Relaxed surfaces of Tc3Ge (P63/mmc)

Miller indices refer to the conventional cell with roughly a = 5.5 Å, c = 4.4 Å. A slab's termination, or an adsorbate's site, needn't be the most stable one. Unless it was free, the lattice is the bulk crystal's, which may come from another functional.

A (10-10) slab (6 Ge and 18 Tc atoms), relaxed in r2SCAN with the first 8 atoms held:
24
Lattice="4.4341 0 0 0 5.4411 0 0 0 27.0657" pbc="T T F"
Tc 3.326 0 11.932
Ge 3.326 2.721 11.962
Tc 1.109 1.386 12.733
Tc 1.109 4.055 12.733
Tc 3.326 1.386 14.333
Tc 3.326 4.055 14.333
Tc 1.109 0 15.134
Ge 1.109 2.721 15.104
Ge 3.326 0 7.212
Tc 3.326 2.721 7.368
Tc 1.109 1.303 8.001
Tc 1.109 4.138 8.001
Tc 3.326 1.332 9.599
Tc 3.326 4.109 9.599
Tc 1.109 2.721 10.306
Ge 1.109 0 10.422
Ge 3.326 0 16.644
Tc 3.326 2.721 16.759
Tc 1.109 1.332 17.467
Tc 1.109 4.109 17.467
Tc 3.326 1.303 19.065
Tc 3.326 4.138 19.065
Tc 1.109 2.721 19.697
Ge 1.109 0 19.854

A (0001) slab (6 Ge and 18 Tc atoms), relaxed in r2SCAN with the first 8 atoms held:
24
Lattice="5.4411 0 0 -2.7206 4.7121 0 0 0 25.5252" pbc="T T F"
Tc 0 1.601 11.654
Ge 2.721 1.571 11.654
Tc -1.334 3.912 11.654
Tc 1.334 3.912 11.654
Tc 1.386 0.8 13.871
Tc 4.055 0.8 13.871
Ge 0 3.141 13.871
Tc 2.721 3.111 13.871
Ge 2.721 1.571 7.012
Tc 0 1.515 7.314
Tc -1.408 3.955 7.314
Tc 1.408 3.955 7.314
Tc 1.404 0.811 9.409
Tc 4.037 0.811 9.409
Ge 0 3.141 9.421
Tc 2.721 3.091 9.409
Tc 0 1.621 16.116
Ge 2.721 1.571 16.105
Tc -1.316 3.902 16.116
Tc 1.316 3.902 16.116
Tc 1.312 0.758 18.211
Tc 4.129 0.758 18.211
Tc 2.721 3.197 18.211
Ge 0 3.141 18.513

A (11-20) slab (8 Ge and 24 Tc atoms), relaxed in r2SCAN with the first 12 atoms held:
32
Lattice="4.4341 0 0 0 9.4243 0 0 0 25.3742" pbc="T T F"
Ge 1.109 1.571 11.327
Tc 3.326 3.111 11.327
Tc 1.109 6.313 11.327
Ge 3.326 7.854 11.327
Tc 3.326 0.8 12.661
Tc 1.109 3.912 12.713
Tc 3.326 5.513 12.713
Tc 1.109 8.624 12.661
Tc 1.109 1.601 14.047
Ge 3.326 3.141 14.047
Ge 1.109 6.283 14.047
Tc 3.326 7.824 14.047
Tc 3.326 0.657 7.453
Tc 1.109 8.774 7.454
Ge 3.326 3.135 8.602
Ge 1.109 6.294 8.6
Tc 1.109 1.658 8.729
Tc 3.326 7.768 8.729
Tc 1.109 3.921 9.84
Tc 3.326 5.506 9.84
Tc 3.326 0.804 10.019
Tc 1.109 8.62 10.019
Tc 1.109 3.908 15.355
Tc 3.326 5.516 15.355
Tc 3.326 0.793 15.534
Tc 1.109 8.633 15.534
Tc 3.326 3.056 16.645
Tc 1.109 6.371 16.645
Ge 1.109 1.582 16.775
Ge 3.326 7.847 16.772
Tc 1.109 4.062 17.92
Tc 3.326 5.369 17.921

A (21-30) slab (12 Ge and 36 Tc atoms), relaxed in r2SCAN with the first 22 atoms held:
48
Lattice="4.4341 0 0 0 14.3958 0 0 0 26.3702" pbc="T T F"
Tc 3.326 13.852 10.816
Tc 1.109 5.122 11.085
Ge 1.109 12.339 11.107
Tc 3.326 2.076 11.724
Ge 3.326 9.254 11.701
Tc 1.109 0.504 12.026
Tc 1.109 7.742 11.992
Tc 3.326 4.598 12.597
Tc 3.326 11.835 12.563
Ge 1.109 3.085 12.888
Tc 1.109 10.263 12.866
Ge 3.326 0 13.482
Tc 3.326 7.218 13.505
Tc 1.109 5.646 13.807
Tc 1.109 12.883 13.773
Tc 3.326 2.581 14.344
Tc 3.326 9.739 14.378
Tc 1.109 1.009 14.647
Ge 1.109 8.226 14.669
Ge 3.326 5.141 15.263
Tc 3.326 12.359 15.286
Tc 1.109 3.628 15.554
Tc 3.326 10.768 7.459
Tc 1.109 9.5 7.715
Ge 3.326 13.472 8.115
Tc 1.109 11.995 8.529
Tc 3.326 1.552 9.197
Tc 3.326 8.747 9.168
Tc 1.109 0.028 9.328
Ge 1.109 7.261 9.354
Ge 3.326 4.143 9.918
Tc 3.326 11.409 9.932
Tc 1.109 2.69 10.27
Tc 1.109 9.811 10.262
Tc 3.326 6.686 10.694
Tc 1.109 10.795 15.677
Tc 3.326 0.395 16.1
Tc 3.326 7.672 16.109
Tc 1.109 6.074 16.438
Ge 1.109 13.338 16.452
Tc 3.326 3.057 17.042
Ge 3.326 10.222 17.017
Tc 1.109 1.534 17.174
Tc 1.109 8.735 17.203
Tc 3.326 5.488 17.841
Ge 1.109 4.011 18.254
Tc 3.326 7.982 18.657
Tc 1.109 6.715 18.911
